Relaxed structures from a DFT study of an adlayer of NH2 on Al/Ni-terminated NiAl(110)

They can include metastable forms and reference structures, such as a clean host or a free molecule. Learned potentials proposed many of the starting structures, and made any amorphous part.

A slab (Al32H16N8Ni32), relaxed in rev-vdW-DF2 with the first 32 atoms held:
88
Lattice="9.9787 0 0 -3.3262 9.408 0 0 0 22.5" pbc="T T F"
Ni 0 0 6
Al 2.495 0 6
Ni 4.989 0 6
Al 7.484 0 6
Al -0.832 2.352 6
Ni 1.663 2.352 6
Al 4.158 2.352 6
Ni 6.652 2.352 6
Ni -1.663 4.704 6
Al 0.832 4.704 6
Ni 3.326 4.704 6
Al 5.821 4.704 6
Al -2.495 7.056 6
Ni 0 7.056 6
Al 2.495 7.056 6
Ni 4.989 7.056 6
Al 0.832 1.176 8.037
Ni 3.326 1.176 8.037
Al 5.821 1.176 8.037
Ni 8.316 1.176 8.037
Ni 0 3.528 8.037
Al 2.495 3.528 8.037
Ni 4.989 3.528 8.037
Al 7.484 3.528 8.037
Al -0.832 5.88 8.037
Ni 1.663 5.88 8.037
Al 4.158 5.88 8.037
Ni 6.653 5.88 8.037
Ni -1.663 8.232 8.037
Al 0.832 8.232 8.037
Ni 3.326 8.232 8.037
Al 5.821 8.232 8.037
Al -0.8 2.37 9.972
Al 4.159 2.388 10.001
Ni 6.654 2.355 10.044
Al 5.867 4.747 10.029
Al -0.85 9.405 10.021
Al 4.107 9.364 9.968
Ni 4.913 -0.001 10.087
Ni 1.644 2.348 10.083
Ni -1.637 4.701 10.13
Al 0.857 4.7 10.071
Ni 0 7.013 10.144
Al 2.499 7.029 10.057
Al -2.473 7.06 10.065
Ni 6.626 9.351 10.143
Ni 3.391 4.73 10.159
Ni 5.005 7.083 10.219
Ni 8.269 1.172 11.72
Ni 3.344 1.263 11.899
Ni 5.053 3.594 11.919
Ni 3.312 8.283 11.939
Ni -0.062 3.48 12.001
Ni 6.641 5.976 12.005
Ni -1.674 8.364 11.992
Al 0.784 1.178 12.126
Al 5.787 1.156 12.056
Al 2.481 3.543 12.079
Al 7.486 3.468 12.106
Ni 1.651 5.879 12.067
Al 0.809 8.201 12.105
Al -0.797 5.792 12.202
Al 4.187 5.907 12.258
Al 5.796 8.277 12.427
N 6.191 0.084 13.609
N 0.204 2.252 13.642
N 3.05 2.444 13.587
N 6.249 3.384 13.614
N -2.089 5.928 13.635
N -0.343 8.384 13.629
N 2.921 5.901 13.724
H 3.938 2.681 14.035
H 7.095 0.084 14.111
H -0.671 1.95 14.079
H -0.397 9.265 14.145
H 6.236 2.534 14.193
H 6.079 4.195 14.214
H -2.284 6.786 14.159
H 2.419 2.053 14.293
H 0.739 2.77 14.343
H 7.837 5.134 14.282
H 2.804 6.759 14.27
H -0.409 7.605 14.294
N 5.719 8.595 14.29
H 2.116 9.204 14.252
H 2.834 5.101 14.36
H 6.49 9.075 14.758
H 5.367 7.862 14.912

A slab (Al32H16N8Ni32), relaxed in rev-vdW-DF2 with the first 32 atoms held:
88
Lattice="9.9787 0 0 -3.3262 9.408 0 0 0 22.5" pbc="T T F"
Ni 0 0 6
Al 2.495 0 6
Ni 4.989 0 6
Al 7.484 0 6
Al -0.832 2.352 6
Ni 1.663 2.352 6
Al 4.158 2.352 6
Ni 6.652 2.352 6
Ni -1.663 4.704 6
Al 0.832 4.704 6
Ni 3.326 4.704 6
Al 5.821 4.704 6
Al -2.495 7.056 6
Ni 0 7.056 6
Al 2.495 7.056 6
Ni 4.989 7.056 6
Al 0.832 1.176 8.037
Ni 3.326 1.176 8.037
Al 5.821 1.176 8.037
Ni 8.316 1.176 8.037
Ni 0 3.528 8.037
Al 2.495 3.528 8.037
Ni 4.989 3.528 8.037
Al 7.484 3.528 8.037
Al -0.832 5.88 8.037
Ni 1.663 5.88 8.037
Al 4.158 5.88 8.037
Ni 6.653 5.88 8.037
Ni -1.663 8.232 8.037
Al 0.832 8.232 8.037
Ni 3.326 8.232 8.037
Al 5.821 8.232 8.037
Al 2.512 0.003 10.03
Al 7.487 0.019 10.028
Al 4.138 2.349 9.982
Al -0.829 2.356 10.043
Al 0.822 4.723 10.011
Al 5.836 4.729 10.004
Al 7.479 7.041 10.048
Al 2.505 7.084 10.023
Ni 4.973 0.045 10.132
Ni 6.685 2.337 10.138
Ni 1.62 2.367 10.104
Ni 3.324 4.701 10.057
Ni 0.02 7.023 10.117
Ni 4.949 7.069 10.121
Ni -3.293 9.363 10.111
Ni 8.261 4.672 10.151
Ni 4.994 3.541 11.816
Ni 0.066 3.592 11.94
Ni 1.734 5.929 11.938
Ni 8.368 1.195 11.962
Ni 3.364 1.258 11.961
Ni 6.631 5.847 12.008
Ni -1.613 8.261 11.956
Ni 3.349 8.301 11.961
Al 0.832 1.146 12.105
Al 2.486 3.516 12.093
Al 4.168 5.816 12.117
Al -0.877 5.858 12.099
Al 0.823 8.219 12.104
Al 5.809 8.188 12.118
Al 5.811 1.198 12.195
Al 7.378 3.49 12.357
N -0.347 1.203 13.642
N -0.262 4.813 13.581
N 2.972 5.904 13.642
N 2.901 2.444 13.658
N 6.235 7.12 13.671
N -0.346 8.226 13.655
N 2.921 9.405 13.674
H 0.59 5.048 14.097
H 7.089 0.169 14.232
H -0.518 2.059 14.181
H 3.751 2.604 14.206
H -0.98 4.39 14.206
H 2.876 6.771 14.178
H 7.098 7.274 14.198
H -0.471 9.08 14.206
H 9.613 0.401 14.282
H 2.145 2.167 14.296
N 7.331 3.454 14.268
H 2.948 5.108 14.291
H 5.507 6.802 14.321
H -0.359 7.417 14.289
H 2.166 9.12 14.31
H 7.131 2.55 14.704
H 6.665 4.127 14.66

A slab (Al32H16N8Ni32), relaxed in rev-vdW-DF2 with the first 32 atoms held:
88
Lattice="9.9787 0 0 -3.3262 9.408 0 0 0 22.5" pbc="T T F"
Ni 0 0 6
Al 2.495 0 6
Ni 4.989 0 6
Al 7.484 0 6
Al -0.832 2.352 6
Ni 1.663 2.352 6
Al 4.158 2.352 6
Ni 6.652 2.352 6
Ni -1.663 4.704 6
Al 0.832 4.704 6
Ni 3.326 4.704 6
Al 5.821 4.704 6
Al -2.495 7.056 6
Ni 0 7.056 6
Al 2.495 7.056 6
Ni 4.989 7.056 6
Al 0.832 1.176 8.037
Ni 3.326 1.176 8.037
Al 5.821 1.176 8.037
Ni 8.316 1.176 8.037
Ni 0 3.528 8.037
Al 2.495 3.528 8.037
Ni 4.989 3.528 8.037
Al 7.484 3.528 8.037
Al -0.832 5.88 8.037
Ni 1.663 5.88 8.037
Al 4.158 5.88 8.037
Ni 6.653 5.88 8.037
Ni -1.663 8.232 8.037
Al 0.832 8.232 8.037
Ni 3.326 8.232 8.037
Al 5.821 8.232 8.037
Al 2.514 0.026 9.986
Al 7.466 0.012 10.022
Ni 9.953 0.017 10.043
Al -0.826 2.394 10.03
Al 0.846 4.715 10.03
Al 5.867 4.713 10.05
Al 2.485 7.044 10.028
Al 7.458 7.056 9.973
Al 4.156 2.331 10.053
Ni 6.68 2.331 10.12
Ni 1.624 2.36 10.121
Ni 3.389 4.65 10.099
Ni 4.948 7.061 10.108
Ni 1.629 9.392 10.099
Ni -1.654 4.779 10.182
Ni -0.009 6.994 10.169
Ni -1.71 8.293 11.764
Ni 8.346 1.23 11.94
Ni 1.772 5.834 11.943
Ni 3.324 8.259 11.937
Ni 3.294 1.118 12.023
Ni 5.052 3.529 11.955
Ni 0.032 3.61 11.967
Ni 6.79 5.999 12.002
Al 0.811 1.124 12.127
Al 5.788 1.129 12.107
Al 2.496 3.467 12.12
Al 7.483 3.537 12.12
Al 4.205 5.822 12.097
Al 0.759 8.21 12.144
Al 5.781 8.234 12.083
Al -0.739 5.995 12.519
N -0.409 1.187 13.642
N 6.234 0.035 13.651
N 2.917 2.411 13.681
N 6.304 3.513 13.668
N 3.06 5.896 13.659
N 6.222 7.171 13.655
N -0.425 4.49 13.751
N 0.112 7.423 13.832
H 7.086 0.217 14.188
H -0.507 2.054 14.178
H 3.785 2.566 14.2
H 6.164 4.362 14.224
H 2.976 6.772 14.185
H 7.041 7.378 14.232
H 9.538 0.389 14.287
H 2.196 2.088 14.334
H 6.3 2.701 14.299
H -1.222 4.188 14.326
H 3.039 5.106 14.315
H 5.47 6.838 14.271
H 2.159 9.167 14.3
H 0.39 4.566 14.368
H -0.516 8.041 14.358
H 0.741 6.953 14.496

A slab (Al32H20N10Ni32), relaxed in rev-vdW-DF2 with the first 32 atoms held:
94
Lattice="9.9787 0 0 -3.3262 9.408 0 0 0 22.5" pbc="T T F"
Ni 0 0 6
Al 2.495 0 6
Ni 4.989 0 6
Al 7.484 0 6
Al -0.832 2.352 6
Ni 1.663 2.352 6
Al 4.158 2.352 6
Ni 6.652 2.352 6
Ni -1.663 4.704 6
Al 0.832 4.704 6
Ni 3.326 4.704 6
Al 5.821 4.704 6
Al -2.495 7.056 6
Ni 0 7.056 6
Al 2.495 7.056 6
Ni 4.989 7.056 6
Al 0.832 1.176 8.037
Ni 3.326 1.176 8.037
Al 5.821 1.176 8.037
Ni 8.316 1.176 8.037
Ni 0 3.528 8.037
Al 2.495 3.528 8.037
Ni 4.989 3.528 8.037
Al 7.484 3.528 8.037
Al -0.832 5.88 8.037
Ni 1.663 5.88 8.037
Al 4.158 5.88 8.037
Ni 6.653 5.88 8.037
Ni -1.663 8.232 8.037
Al 0.832 8.232 8.037
Ni 3.326 8.232 8.037
Al 5.821 8.232 8.037
Al 2.562 0.025 10.034
Al 7.552 0.025 10.034
Al 4.098 2.367 10.023
Al 9.088 2.367 10.023
Al 0.818 4.625 10.024
Al 5.807 4.624 10.024
Al -2.463 7.075 10.03
Al 2.527 7.075 10.031
Ni -3.261 9.375 10.049
Ni 1.728 9.376 10.049
Ni 3.278 4.733 10.06
Ni 8.267 4.732 10.06
Ni 0.023 7.05 10.09
Ni 5.012 7.05 10.09
Ni 1.496 2.101 10.579
Ni 6.486 2.101 10.578
Ni 1.669 5.831 11.904
Ni 6.658 5.83 11.904
Ni 3.675 1.147 11.973
Ni 8.665 1.147 11.973
Ni -0.094 3.611 11.965
Ni 4.895 3.61 11.966
Ni -1.471 8.281 11.965
Ni 3.518 8.282 11.965
Al -0.902 5.897 12.085
Al 4.088 5.898 12.085
Al 0.973 8.177 12.055
Al 5.962 8.178 12.056
Al 2.449 3.524 12.189
Al 7.438 3.523 12.189
Al 1.259 1.253 12.967
Al 6.248 1.253 12.967
N -0.563 4.775 13.649
N 4.426 4.777 13.648
N 1.278 7.049 13.598
N 6.268 7.048 13.598
N 4.504 1.238 13.791
N 9.495 1.239 13.791
N -1.506 9.028 13.838
N 3.485 9.029 13.838
N 1.978 2.833 14.008
N 6.967 2.832 14.008
H 2.144 7.034 14.138
H 7.133 7.037 14.138
H 0.261 4.962 14.225
H 5.252 4.961 14.224
H 0.496 6.807 14.214
H 5.487 6.805 14.215
H -0.665 2.133 14.252
H 4.323 2.131 14.253
H -1.344 4.514 14.26
H 3.646 4.514 14.259
H -0.583 8.984 14.267
H 4.408 8.983 14.266
H 4.37 0.503 14.496
H 9.359 0.505 14.497
H 1.229 3.336 14.492
H 6.218 3.334 14.492
H -2.178 8.656 14.514
H 2.813 8.655 14.514
H 2.649 2.527 14.72
H 7.638 2.527 14.719

A slab (Al32H20N10Ni32), relaxed in rev-vdW-DF2 with the first 32 atoms held:
94
Lattice="9.9787 0 0 -3.3262 9.408 0 0 0 22.5" pbc="T T F"
Ni 0 0 6
Al 2.495 0 6
Ni 4.989 0 6
Al 7.484 0 6
Al -0.832 2.352 6
Ni 1.663 2.352 6
Al 4.158 2.352 6
Ni 6.652 2.352 6
Ni -1.663 4.704 6
Al 0.832 4.704 6
Ni 3.326 4.704 6
Al 5.821 4.704 6
Al -2.495 7.056 6
Ni 0 7.056 6
Al 2.495 7.056 6
Ni 4.989 7.056 6
Al 0.832 1.176 8.037
Ni 3.326 1.176 8.037
Al 5.821 1.176 8.037
Ni 8.316 1.176 8.037
Ni 0 3.528 8.037
Al 2.495 3.528 8.037
Ni 4.989 3.528 8.037
Al 7.484 3.528 8.037
Al -0.832 5.88 8.037
Ni 1.663 5.88 8.037
Al 4.158 5.88 8.037
Ni 6.653 5.88 8.037
Ni -1.663 8.232 8.037
Al 0.832 8.232 8.037
Ni 3.326 8.232 8.037
Al 5.821 8.232 8.037
Al 9.14 2.303 9.993
Al 4.142 2.429 10.031
Al 0.91 4.714 10.031
Al 5.824 4.789 10.05
Al 7.435 7.027 10.031
Al 2.574 7.087 10.05
Al -0.875 9.385 9.993
Al 4.147 9.351 10.031
Ni 4.931 0.051 10.064
Ni 1.675 2.368 10.082
Ni 6.601 2.377 10.065
Ni -1.595 4.666 10.064
Ni 0.041 7.016 10.065
Ni 3.337 4.718 10.207
Ni 6.585 9.312 10.174
Ni 4.914 6.949 10.826
Ni 3.269 1.203 11.853
Ni 8.233 1.194 11.89
Ni 0.045 3.482 11.853
Ni -1.617 8.159 11.89
Al 7.478 3.509 12.031
Ni 5.026 3.684 11.996
Ni 6.847 5.914 12.046
Ni 1.799 5.966 11.997
Al 0.816 8.22 12.031
Ni 3.294 8.426 12.046
Al 0.78 1.102 12.053
Al 5.691 1.273 12.071
Al -0.695 5.789 12.071
Al 2.443 3.454 12.406
Al 5.912 8.36 12.631
Al 4.324 6.114 13.107
N 7.888 2.513 13.622
N -0.258 8.273 13.622
N 6.019 0.176 13.653
N 3.135 2.046 13.669
N 0.885 3.637 13.668
N -1.839 5.734 13.652
N 0.287 0.405 13.812
N 4.936 4.438 13.862
N 2.54 6.133 13.863
H 4.048 2.091 14.124
H 8.744 2.764 14.123
H 0.624 4.513 14.124
H -0.308 9.163 14.124
H 8.108 4.883 14.227
H 1.902 9.272 14.227
H 6.815 0.377 14.262
H 2.454 1.689 14.349
H 7.142 2.308 14.295
H 0.777 2.876 14.349
H 5.86 4.479 14.299
H -1.915 6.551 14.261
H 2.27 7.019 14.299
N 5.251 7.425 14.264
H -0.204 7.5 14.294
H 9.582 0.888 14.405
H -2.355 9.328 14.405
H 4.301 3.982 14.528
H 2.321 5.384 14.529
H 5.973 7.016 14.869
H 4.626 7.969 14.87

A slab (Al32H20N10Ni32), relaxed in rev-vdW-DF2 with the first 32 atoms held:
94
Lattice="9.9787 0 0 -3.3262 9.408 0 0 0 22.5" pbc="T T F"
Ni 0 0 6
Al 2.495 0 6
Ni 4.989 0 6
Al 7.484 0 6
Al -0.832 2.352 6
Ni 1.663 2.352 6
Al 4.158 2.352 6
Ni 6.652 2.352 6
Ni -1.663 4.704 6
Al 0.832 4.704 6
Ni 3.326 4.704 6
Al 5.821 4.704 6
Al -2.495 7.056 6
Ni 0 7.056 6
Al 2.495 7.056 6
Ni 4.989 7.056 6
Al 0.832 1.176 8.037
Ni 3.326 1.176 8.037
Al 5.821 1.176 8.037
Ni 8.316 1.176 8.037
Ni 0 3.528 8.037
Al 2.495 3.528 8.037
Ni 4.989 3.528 8.037
Al 7.484 3.528 8.037
Al -0.832 5.88 8.037
Ni 1.663 5.88 8.037
Al 4.158 5.88 8.037
Ni 6.653 5.88 8.037
Ni -1.663 8.232 8.037
Al 0.832 8.232 8.037
Ni 3.326 8.232 8.037
Al 5.821 8.232 8.037
Al 9.148 2.316 10.005
Al 4.15 2.419 10.027
Al 0.899 4.718 10.027
Al 5.835 4.741 10.02
Al 7.416 7.043 10.03
Al 2.525 7.081 10.02
Al 4.169 9.34 10.03
Al -0.865 9.396 10.005
Ni 4.934 0.051 10.058
Ni 6.623 2.35 10.073
Ni 1.667 2.357 10.125
Ni -1.596 4.668 10.059
Ni 0.008 7.027 10.073
Ni 3.308 4.677 10.217
Ni 6.643 9.394 10.156
Ni 4.825 6.822 10.714
Ni 3.289 1.22 11.863
Ni 8.293 1.163 11.92
Ni 0.056 3.507 11.863
Ni -1.667 8.205 11.919
Al 7.504 3.485 12.028
Ni 5.062 3.684 11.988
Ni 6.831 5.865 11.991
Ni 1.788 5.999 11.989
Al 0.785 8.235 12.028
Ni 3.254 8.395 11.991
Al 5.707 1.262 12.066
Al -0.712 5.8 12.066
Al 0.762 1.077 12.258
Al 5.841 8.259 12.318
Al 2.465 3.483 12.407
Al 4.35 6.151 13.078
N 6.033 0.15 13.629
N 3.195 2.109 13.648
N 7.917 2.483 13.609
N 0.926 3.715 13.647
N -1.869 5.739 13.629
N -0.295 8.291 13.609
N 4.975 4.496 13.845
N 2.582 6.19 13.845
H 4.106 2.166 14.103
H 8.771 2.714 14.121
H 0.679 4.593 14.102
N 5.344 7.556 14.111
H -0.368 9.175 14.119
H 6.835 0.34 14.234
N 0.645 0.908 14.19
H 8.112 4.894 14.212
H -1.958 6.56 14.231
H 1.908 9.279 14.21
H 2.485 1.762 14.311
H 7.169 2.266 14.276
H 0.834 2.93 14.311
H 5.9 4.547 14.279
H 2.321 7.08 14.277
H -0.251 7.516 14.278
H -0.329 0.941 14.505
H 4.343 4.044 14.515
H 2.366 5.445 14.517
H -2.33 9.407 14.503
H 6.095 7.188 14.706
H 4.747 8.141 14.705

A slab (Al32H20N10Ni32), relaxed in rev-vdW-DF2 with the first 32 atoms held:
94
Lattice="9.9787 0 0 -3.3262 9.408 0 0 0 22.5" pbc="T T F"
Ni 0 0 6
Al 2.495 0 6
Ni 4.989 0 6
Al 7.484 0 6
Al -0.832 2.352 6
Ni 1.663 2.352 6
Al 4.158 2.352 6
Ni 6.652 2.352 6
Ni -1.663 4.704 6
Al 0.832 4.704 6
Ni 3.326 4.704 6
Al 5.821 4.704 6
Al -2.495 7.056 6
Ni 0 7.056 6
Al 2.495 7.056 6
Ni 4.989 7.056 6
Al 0.832 1.176 8.037
Ni 3.326 1.176 8.037
Al 5.821 1.176 8.037
Ni 8.316 1.176 8.037
Ni 0 3.528 8.037
Al 2.495 3.528 8.037
Ni 4.989 3.528 8.037
Al 7.484 3.528 8.037
Al -0.832 5.88 8.037
Ni 1.663 5.88 8.037
Al 4.158 5.88 8.037
Ni 6.653 5.88 8.037
Ni -1.663 8.232 8.037
Al 0.832 8.232 8.037
Ni 3.326 8.232 8.037
Al 5.821 8.232 8.037
Al 2.532 0.003 10.009
Al 7.498 0.065 10.023
Al -0.827 2.345 10.034
Al 4.231 2.371 10.012
Al 0.77 4.666 10.028
Al 5.791 4.691 10.015
Al 7.462 7.014 10.032
Al 2.477 7.054 9.988
Ni 0.072 0 10.089
Ni 5.049 0.001 10.054
Ni 3.237 4.715 10.079
Ni -0.057 7.021 10.119
Ni 4.994 7.076 10.088
Ni 1.668 2.329 10.167
Ni -1.652 4.754 10.226
Ni 6.835 2.62 10.628
Ni 3.415 1.185 11.883
Ni 1.567 5.883 11.88
Ni -1.7 8.245 11.88
Ni 3.267 8.234 11.896
Ni 8.394 1.063 11.952
Ni -0.097 3.45 12.011
Ni 4.813 3.552 11.973
Ni 6.543 5.754 11.986
Al 4.104 5.92 12.034
Al 0.861 8.293 12.036
Al 2.378 3.567 12.13
Al 5.889 8.183 12.07
Al 5.871 1.174 12.218
Al 0.966 1.179 12.34
Al -0.835 5.968 12.414
Al 7.292 3.305 13.029
N 3.644 6.939 13.586
N 5.373 9.25 13.58
N 0.57 9.37 13.603
N 3.548 3.589 13.671
N 0.718 5.829 13.692
N -1.606 7.314 13.652
N -0.954 3.338 13.833
N 6.605 4.926 13.829
N 6.313 1.868 14.04
H 4.49 9.045 14.048
H 3.008 0.11 14.088
H 2.782 6.72 14.089
H -2.535 7.247 14.07
H 4.667 0.226 14.225
H 9.358 0.305 14.223
H 3.588 2.736 14.237
H 5.674 4.85 14.245
H 0.958 4.97 14.189
N 1.061 1.193 14.277
H -0.566 2.488 14.269
H 3.536 4.404 14.296
H 0.809 6.614 14.347
H 4.38 7.19 14.253
H -0.968 7.715 14.347
H -0.78 4.113 14.483
H 7.218 5.37 14.522
H 5.571 2.276 14.619
H 6.943 1.342 14.655
H 1.547 1.98 14.714
H 1.273 0.353 14.821

A slab (Al32H24N12Ni32), relaxed in rev-vdW-DF2 with the first 32 atoms held:
100
Lattice="9.9787 0 0 -3.3262 9.408 0 0 0 22.5" pbc="T T F"
Ni 0 0 6
Al 2.495 0 6
Ni 4.989 0 6
Al 7.484 0 6
Al -0.832 2.352 6
Ni 1.663 2.352 6
Al 4.158 2.352 6
Ni 6.652 2.352 6
Ni -1.663 4.704 6
Al 0.832 4.704 6
Ni 3.326 4.704 6
Al 5.821 4.704 6
Al -2.495 7.056 6
Ni 0 7.056 6
Al 2.495 7.056 6
Ni 4.989 7.056 6
Al 0.832 1.176 8.037
Ni 3.326 1.176 8.037
Al 5.821 1.176 8.037
Ni 8.316 1.176 8.037
Ni 0 3.528 8.037
Al 2.495 3.528 8.037
Ni 4.989 3.528 8.037
Al 7.484 3.528 8.037
Al -0.832 5.88 8.037
Ni 1.663 5.88 8.037
Al 4.158 5.88 8.037
Ni 6.653 5.88 8.037
Ni -1.663 8.232 8.037
Al 0.832 8.232 8.037
Ni 3.326 8.232 8.037
Al 5.821 8.232 8.037
Al 2.501 0.019 9.998
Al 9.143 2.346 9.994
Al 4.161 2.351 9.98
Al 0.828 4.706 9.979
Al 5.822 4.705 9.991
Al 2.49 7.04 10.001
Al -2.485 7.072 9.987
Al 4.148 9.392 9.986
Ni -1.66 4.711 10.142
Ni 9.977 0.001 10.175
Ni 6.649 2.342 10.15
Ni 1.665 2.364 10.18
Ni 3.323 4.693 10.178
Ni 0.007 7.065 10.175
Ni 4.992 7.054 10.178
Ni 1.656 9.4 10.18
Ni 8.324 1.118 11.843
Ni 0.035 3.508 11.839
Ni 4.952 3.549 11.844
Ni 6.642 5.927 11.834
Ni 3.299 1.263 11.872
Ni 1.687 5.794 11.869
Ni 3.348 8.183 11.863
Ni -1.68 8.287 11.857
Al 0.822 1.174 12.327
Al 7.483 3.533 12.302
Al -0.852 5.908 12.347
Al 4.16 5.876 12.326
Al 5.838 1.15 12.35
Al 2.496 3.528 12.426
Al 0.83 8.229 12.373
Al 5.822 8.23 12.367
N -1.003 3.511 13.544
N 5.99 3.544 13.546
N 7.345 1.139 13.585
N 4.318 1.217 13.573
N 0.666 5.842 13.567
N 7.627 5.905 13.574
N 2.349 8.172 13.596
N -0.693 8.294 13.593
H -0.644 2.638 13.942
H 7.709 0.285 14.02
H 4.135 2.119 14.017
H 5.663 4.426 13.954
H 0.855 4.944 14.018
H 7.195 6.739 14.008
H 2.749 7.315 14.025
H -1.086 9.151 14.025
H 4.044 0.482 14.232
N 0.835 1.193 14.223
H 7.575 1.916 14.209
H 5.838 2.81 14.241
H -0.837 4.247 14.233
H 7.424 5.12 14.197
N 4.178 5.912 14.216
H 0.929 6.581 14.226
H -0.907 7.519 14.228
H 2.532 8.943 14.245
N 2.468 3.56 14.323
N 5.908 8.184 14.26
H 1.118 2.098 14.605
H 5.006 6.342 14.631
H -0.022 0.899 14.691
H 4.002 5.017 14.671
H 6.672 8.63 14.763
H 2.432 4.415 14.874
H 5.122 8.049 14.895
H 2.675 2.788 14.955

A slab (Al32H24N12Ni32), relaxed in rev-vdW-DF2 with the first 32 atoms held:
100
Lattice="9.9787 0 0 -3.3262 9.408 0 0 0 22.5" pbc="T T F"
Ni 0 0 6
Al 2.495 0 6
Ni 4.989 0 6
Al 7.484 0 6
Al -0.832 2.352 6
Ni 1.663 2.352 6
Al 4.158 2.352 6
Ni 6.652 2.352 6
Ni -1.663 4.704 6
Al 0.832 4.704 6
Ni 3.326 4.704 6
Al 5.821 4.704 6
Al -2.495 7.056 6
Ni 0 7.056 6
Al 2.495 7.056 6
Ni 4.989 7.056 6
Al 0.832 1.176 8.037
Ni 3.326 1.176 8.037
Al 5.821 1.176 8.037
Ni 8.316 1.176 8.037
Ni 0 3.528 8.037
Al 2.495 3.528 8.037
Ni 4.989 3.528 8.037
Al 7.484 3.528 8.037
Al -0.832 5.88 8.037
Ni 1.663 5.88 8.037
Al 4.158 5.88 8.037
Ni 6.653 5.88 8.037
Ni -1.663 8.232 8.037
Al 0.832 8.232 8.037
Ni 3.326 8.232 8.037
Al 5.821 8.232 8.037
Al 2.509 0.031 10.044
Al 4.168 2.349 9.964
Al -0.796 2.366 9.978
Al 0.828 4.701 9.995
Al 5.806 4.708 9.994
Al 2.464 7.017 9.998
Al -2.5 7.092 10.011
Al 4.136 9.354 10.019
Ni 6.71 2.409 10.06
Ni -1.661 4.732 10.146
Ni -0.022 7.042 10.116
Ni 1.612 9.353 10.104
Ni 0.013 0.018 10.202
Ni 1.693 2.38 10.232
Ni 3.321 4.685 10.19
Ni 4.959 7.04 10.205
Ni 8.347 1.177 11.8
Ni 6.604 5.91 11.838
Ni 3.417 1.295 11.938
Ni 0.013 3.511 11.865
Ni 4.945 3.501 11.859
Ni 1.699 5.768 11.897
Ni 3.133 8.128 11.916
Ni -1.605 8.262 11.907
Al 5.919 1.163 11.984
Al 0.848 1.172 12.321
Al 7.424 3.55 12.322
Al -0.899 5.965 12.345
Al 5.789 8.25 12.286
Al 4.157 5.875 12.355
Al 2.504 3.529 12.465
Al 0.719 8.673 13.118
N 7.161 1.144 13.474
N 0.616 5.828 13.537
N -1.061 3.47 13.553
N 5.918 3.521 13.591
N 7.545 5.845 13.597
N 2.363 8.107 13.8
N -0.943 8.154 13.805
H 7.633 0.307 13.866
N 3.827 0.993 13.871
H -0.725 2.591 13.958
H 5.516 4.372 13.997
H 0.668 4.911 13.979
H 7.114 6.687 13.999
H 7.376 1.911 14.116
N 0.81 1.153 14.218
H 7.296 5.061 14.205
H 0.9 6.517 14.24
H 2.74 7.217 14.171
N 5.638 8.323 14.164
H -1.461 8.945 14.24
H 4.548 1.593 14.259
H 5.775 2.766 14.261
H -0.953 4.194 14.266
N 4.177 5.856 14.261
H -1.11 7.306 14.345
H 2.971 1.086 14.43
N 2.379 3.545 14.361
H 2.752 8.861 14.376
H 1.135 2.051 14.608
H 4.92 7.782 14.641
H -0.055 0.86 14.672
H 3.762 5.01 14.654
H 5.027 6.078 14.778
H 6.406 8.518 14.804
H 3.027 3.007 14.935
H 2.114 4.369 14.899

A slab (Al32H24N12Ni32), relaxed in rev-vdW-DF2 with the first 32 atoms held:
100
Lattice="9.9787 0 0 -3.3262 9.408 0 0 0 22.5" pbc="T T F"
Ni 0 0 6
Al 2.495 0 6
Ni 4.989 0 6
Al 7.484 0 6
Al -0.832 2.352 6
Ni 1.663 2.352 6
Al 4.158 2.352 6
Ni 6.652 2.352 6
Ni -1.663 4.704 6
Al 0.832 4.704 6
Ni 3.326 4.704 6
Al 5.821 4.704 6
Al -2.495 7.056 6
Ni 0 7.056 6
Al 2.495 7.056 6
Ni 4.989 7.056 6
Al 0.832 1.176 8.037
Ni 3.326 1.176 8.037
Al 5.821 1.176 8.037
Ni 8.316 1.176 8.037
Ni 0 3.528 8.037
Al 2.495 3.528 8.037
Ni 4.989 3.528 8.037
Al 7.484 3.528 8.037
Al -0.832 5.88 8.037
Ni 1.663 5.88 8.037
Al 4.158 5.88 8.037
Ni 6.653 5.88 8.037
Ni -1.663 8.232 8.037
Al 0.832 8.232 8.037
Ni 3.326 8.232 8.037
Al 5.821 8.232 8.037
Al 2.503 0.026 9.956
Al 4.157 2.328 10.028
Al -0.827 2.377 9.997
Al 0.839 4.73 9.956
Al 2.494 7.032 10.028
Al -2.49 7.081 9.997
Al 7.505 0.007 10.075
Ni 9.947 0.01 10.05
Ni 1.633 2.332 10.063
Ni 3.349 4.696 10.121
Al 5.842 4.712 10.076
Ni 8.283 4.714 10.05
Ni -0.03 7.036 10.063
Ni 1.685 9.401 10.121
Ni 6.634 2.31 10.295
Ni 4.971 7.014 10.295
Ni -0.128 3.822 11.811
Ni -1.791 8.526 11.812
Ni 3.218 1.106 11.928
Ni 8.547 1.284 11.92
Ni 4.95 3.517 11.913
Ni 1.556 5.81 11.929
Ni 6.885 5.989 11.921
Ni 3.287 8.221 11.913
Al 2.328 3.438 12.103
Al 0.666 8.142 12.102
Al 7.471 3.515 12.345
Al 5.808 8.22 12.344
Al 5.865 1.109 12.383
Al 4.204 5.812 12.384
Al 1.389 1.081 13.589
N 4.323 1.37 13.562
Al -0.273 5.786 13.588
N 2.661 6.075 13.562
N 9.486 1.37 13.661
N 4.856 4.502 13.659
N 7.824 6.074 13.661
N 3.192 9.208 13.658
N 0.247 7.673 13.949
H 4.341 2.301 13.985
N 1.909 2.968 13.95
H 2.677 7.006 13.984
H -0.712 2.284 14.068
H 5.777 4.335 14.104
H -2.374 6.988 14.069
H 4.113 9.041 14.104
H 4.2 0.679 14.307
H 9.028 0.682 14.277
N 7.363 3.405 14.274
H 2.538 5.385 14.308
H 7.368 5.385 14.277
N 5.699 8.109 14.273
H 1.129 3.487 14.4
H 4.144 4.284 14.363
H -0.534 8.193 14.399
H 2.48 8.988 14.361
H 7.005 2.503 14.606
H 5.343 7.205 14.605
H 2.646 2.881 14.658
H 0.983 7.588 14.657
H 8.21 3.594 14.819
H 6.546 8.3 14.818
N 1.715 0.199 15.229
N 0.054 4.904 15.228
H 2.584 0.348 15.747
H 0.923 5.055 15.745
H 0.968 0.331 15.917
H -0.694 5.034 15.916
